Relaxed crystal structures

Ag3Ge2Si3P6 (I-43m), relaxed in r2SCAN:
{"group": "I-43m", "cell": {"a": 10.217}, "sites": [["Ag", "12e", 0.1978, 0, 0], ["Si", "12d", 0.25, 0.5, 0], ["Ge", "8c", 0.2898, 0.2898, 0.2898], ["P", "24g", 0.129, 0.129, 0.3681]]}

Cu3Ge2Si3P6 (I-43m), relaxed in r2SCAN:
{"group": "I-43m", "cell": {"a": 9.847}, "sites": [["Cu", "12e", 0.1891, 0, 0], ["Si", "12d", 0.25, 0.5, 0], ["Ge", "8c", 0.2915, 0.2915, 0.2915], ["P", "24g", 0.1229, 0.1229, 0.3559]]}

Au3Ge2Si3P6 (I-43m), relaxed in r2SCAN:
{"group": "I-43m", "cell": {"a": 10.158}, "sites": [["Au", "12e", 0.2032, 0, 0], ["Si", "12d", 0.25, 0.5, 0], ["Ge", "8c", 0.2921, 0.2921, 0.2921], ["P", "24g", 0.1287, 0.1287, 0.3659]]}

Au3Sn2Si3P6 (I-43m), relaxed in r2SCAN:
{"group": "I-43m", "cell": {"a": 10.337}, "sites": [["Au", "12e", 0.2024, 0, 0], ["Si", "12d", 0.25, 0.5, 0], ["Sn", "8c", 0.2982, 0.2982, 0.2982], ["P", "24g", 0.1259, 0.1259, 0.3708]]}

Cu3Sn2Si3P6 (I-43m), relaxed in r2SCAN:
{"group": "I-43m", "cell": {"a": 10.025}, "sites": [["Cu", "12e", 0.1882, 0, 0], ["Si", "12d", 0.25, 0.5, 0], ["Sn", "8c", 0.2992, 0.2992, 0.2992], ["P", "24g", 0.1206, 0.1206, 0.3607]]}

Ag6Ge4Si4BP13 (I-4), relaxed in r2SCAN:
{"group": "I-4", "cell": {"a": 10.042, "c": 10.213}, "sites": [["Ag", "4e", 0, 0, 0.1996], ["Ag", "8g", 0.2005, -0.0127, 0.0003], ["Ge", "8g", 0.2896, 0.295, 0.2906], ["Si", "8g", 0.2435, 0.4976, 0.0046], ["B", "2c", 0, 0.5, 0.25], ["P", "2d", 0, 0.5, 0.75], ["P", "8g", 0.1325, 0.1305, 0.3724], ["P", "8g", 0.3668, 0.126, 0.1301], ["P", "8g", 0.1164, 0.3791, 0.1423]]}

La3Cu3P4 (I-43d), relaxed in PBEsol:
{"group": "I-43d", "cell": {"a": 9.109}, "sites": [["La", "12a", 0.375, 0, 0.25], ["Cu", "12b", 0.875, 0, 0.25], ["P", "16c", 0.0754, 0.0754, 0.0754]]}

Pt4PbGe6P6 (R-3), relaxed in PBEsol:
{"group": "R-3", "cell": {"a": 11.856, "c": 14.525}, "sites": [["Pb", "3a", 0, 0, 0], ["Pb", "3b", 0, 0, 0.5], ["Pt", "6c", 0, 0, 0.2421], ["Pt", "18f", 0.3352, 0.1657, 0.9125], ["P", "18f", 0.8344, 0.0208, 0.1644], ["Ge", "18f", 0.928, 0.216, 0.071], ["Ge", "18f", 0.8332, 0.0234, 0.6684], ["P", "18f", 0.9316, 0.2131, 0.5695]]}

Pd2AgSi3Sb2P6 (I-42m), relaxed in PBEsol:
{"group": "I-42m", "cell": {"a": 10.125, "c": 10.182}, "sites": [["Ag", "4e", 0, 0, 0.1855], ["Pd", "8f", 0.2112, 0, 0], ["Si", "4d", 0, 0.5, 0.25], ["Si", "8g", 0.253, 0, 0.5], ["Sb", "8i", 0.2998, 0.2998, 0.3087], ["P", "8i", 0.1237, 0.1237, 0.3677], ["P", "16j", 0.3629, 0.122, 0.1242]]}

CuAg2Ge2Si3P6 (I-42m), relaxed in r2SCAN:
{"group": "I-42m", "cell": {"a": 10.173, "c": 9.972}, "sites": [["Cu", "4e", 0, 0, 0.2076], ["Ag", "8f", 0.191, 0, 0], ["Si", "4d", 0, 0.5, 0.25], ["Si", "8g", 0.2461, 0, 0.5], ["Ge", "8i", 0.2889, 0.2889, 0.2911], ["P", "8i", 0.1238, 0.1238, 0.3594], ["P", "16j", 0.3668, 0.1295, 0.127]]}

Au6SnGe3Si6P12 (R3m), relaxed in r2SCAN:
{"group": "R3m", "cell": {"a": 14.45, "c": 8.813}, "sites": [["Au", "9b", 0.0673, 0.9327, 0.1353], ["Au", "9b", 0.931, 0.069, 0.8678], ["Sn", "3a", 0, 0, 0.5989], ["Ge", "9b", 0.1946, 0.8054, 0.8086], ["Si", "18c", 0.0005, 0.749, 0.5023], ["P", "9b", 0.0824, 0.9176, 0.4135], ["P", "9b", 0.1652, 0.8348, 0.0759], ["P", "18c", 0.7481, 0.9918, 0.7586]]}

Cu6Sn4Si6P12S (I-43m), relaxed in r2SCAN:
{"group": "I-43m", "cell": {"a": 10.273}, "sites": [["Cu", "12e", 0.2346, 0, 0], ["S", "2a", 0, 0, 0], ["Si", "12d", 0.25, 0.5, 0], ["Sn", "8c", 0.2989, 0.2989, 0.2989], ["P", "24g", 0.1248, 0.1248, 0.3689]]}

Cu3Sn2Si3P6 (I-43m), relaxed in HSEsol:
{"group": "I-43m", "cell": {"a": 9.951}, "sites": [["Cu", "12e", 0.1889, 0, 0], ["Si", "12d", 0.25, 0.5, 0], ["Sn", "8c", 0.2988, 0.2988, 0.2988], ["P", "24g", 0.1207, 0.1207, 0.3595]]}

Cu3Sn2Si3P6 (I-43m), relaxed in PBEsol:
{"group": "I-43m", "cell": {"a": 9.924}, "sites": [["Cu", "12e", 0.1878, 0, 0], ["Si", "12d", 0.25, 0.5, 0], ["Sn", "8c", 0.3006, 0.3006, 0.3006], ["P", "24g", 0.1194, 0.1194, 0.3567]]}
